Relaxed surfaces of RuMg2O4Ca4 (I4/mmm)

Miller indices refer to the conventional cell with roughly a = 3.4 Å, c = 28.1 Å. A slab's termination, or an adsorbate's site, needn't be the most stable one. Unless it was free, the lattice is the bulk crystal's, which may come from another functional.

A (001) slab with Ca4O4 beyond the crystal's formula (8 Ca, 2 Mg, 8 O and 1 Ru atoms), relaxed in r2SCAN+rVV10:
19
Lattice="3.3674 0 0 0 3.3674 0 0 0 36.2647" pbc="T T F"
Ca 0 0 7.536
O 1.684 1.684 7.562
O 0 0 9.893
Ca 1.684 1.684 9.904
Ca 0 0 12.299
O 1.684 1.684 12.31
O 0 0 14.673
Ca 1.684 1.684 14.705
Mg 0 0 16.793
Ru 1.684 1.684 18.132
Mg 0 0 19.472
O 0 0 21.591
Ca 1.684 1.684 21.56
Ca 0 0 23.966
O 1.684 1.684 23.955
O 0 0 26.371
Ca 1.684 1.684 26.36
Ca 0 0 28.729
O 1.684 1.684 28.703

A (001) slab with Ca2O2 beyond the crystal's formula (6 Ca, 2 Mg, 6 O and 1 Ru atoms), relaxed in r2SCAN+rVV10:
15
Lattice="3.3674 0 0 0 3.3674 0 0 0 31.4733" pbc="T T F"
Ca 1.684 1.684 7.536
O 0 0 7.56
Ca 0 0 9.905
O 1.684 1.684 9.903
O 0 0 12.283
Ca 1.684 1.684 12.309
Mg 0 0 14.398
Ru 1.684 1.684 15.737
Mg 0 0 17.075
O 0 0 19.191
Ca 1.684 1.684 19.164
Ca 0 0 21.568
O 1.684 1.684 21.571
O 0 0 23.913
Ca 1.684 1.684 23.937

A (001) slab (4 Ca, 2 Mg, 4 O and 1 Ru atoms), relaxed in r2SCAN+rVV10:
11
Lattice="3.3674 0 0 0 3.3674 0 0 0 26.6753" pbc="T T F"
Ca 0 0 7.538
O 1.684 1.684 7.581
O 0 0 9.88
Ca 1.684 1.684 9.916
Mg 0 0 11.999
Ru 1.684 1.684 13.338
Mg 0 0 14.677
O 0 0 16.796
Ca 1.684 1.684 16.759
Ca 0 0 19.138
O 1.684 1.684 19.094

A (001) slab with Ca2Mg2RuO2 beyond the crystal's formula (6 Ca, 4 Mg, 6 O and 2 Ru atoms, net moment 0.3 μB), relaxed in r2SCAN+rVV10:
18
Lattice="3.3674 0 0 0 3.3674 0 0 0 35.9801" pbc="T T F"
O 0 0 7.537
Ca 1.684 1.684 7.511
Mg 0 0 9.611
Ru 1.684 1.684 10.962
Mg 0 0 12.3
O 0 0 14.422
Ca 1.684 1.684 14.391
Ca 0 0 16.794
O 1.684 1.684 16.787
O 0 0 19.193
Ca 1.684 1.684 19.186
Ca 0 0 21.589
O 1.684 1.684 21.558
Mg 1.684 1.684 23.68
Ru 0 0 25.018
Mg 1.684 1.684 26.369
O 1.684 1.684 28.443
Ca 0 0 28.47

A (001) slab with Mg2Ru beyond the crystal's formula (4 Ca, 4 Mg, 4 O and 2 Ru atoms, net moment 0.8 μB), relaxed in r2SCAN+rVV10:
14
Lattice="3.3674 0 0 0 3.3674 0 0 0 31.7435" pbc="T T F"
Mg 0 0 7.467
Ru 1.684 1.684 8.837
Mg 0 0 10.185
O 0 0 12.301
Ca 1.684 1.684 12.272
Ca 0 0 14.676
O 1.684 1.684 14.669
O 0 0 17.074
Ca 1.684 1.684 17.068
O 1.684 1.684 19.443
Ca 0 0 19.471
Mg 1.684 1.684 21.559
Ru 0 0 22.907
Mg 1.684 1.684 24.276

A (001) slab with Mg4 beyond the crystal's formula (8 Ca, 8 Mg, 8 O and 2 Ru atoms), relaxed in r2SCAN+rVV10:
26
Lattice="4.7622 0 0 0 4.7622 0 0 0 31.7435" pbc="T T F"
Mg 0 0 7.361
Mg 2.381 2.381 7.362
Ru 2.381 0 8.764
Mg 0 0 10.099
Mg 2.381 2.381 10.1
Ca 2.381 0 12.222
O 0 0 12.293
Ca 0 2.381 12.33
O 2.381 2.381 12.289
Ca 0 0 14.671
O 2.381 0 14.68
O 0 2.381 14.662
Ca 2.381 2.381 14.676
O 0 0 17.082
Ca 2.381 0 17.067
Ca 0 2.381 17.072
O 2.381 2.381 17.063
Ca 0 0 19.414
O 0 2.381 19.45
O 2.381 0 19.454
Ca 2.381 2.381 19.522
Mg 2.381 0 21.643
Mg 0 2.381 21.645
Ru 2.381 2.381 22.98
Mg 2.381 0 24.382
Mg 0 2.381 24.383
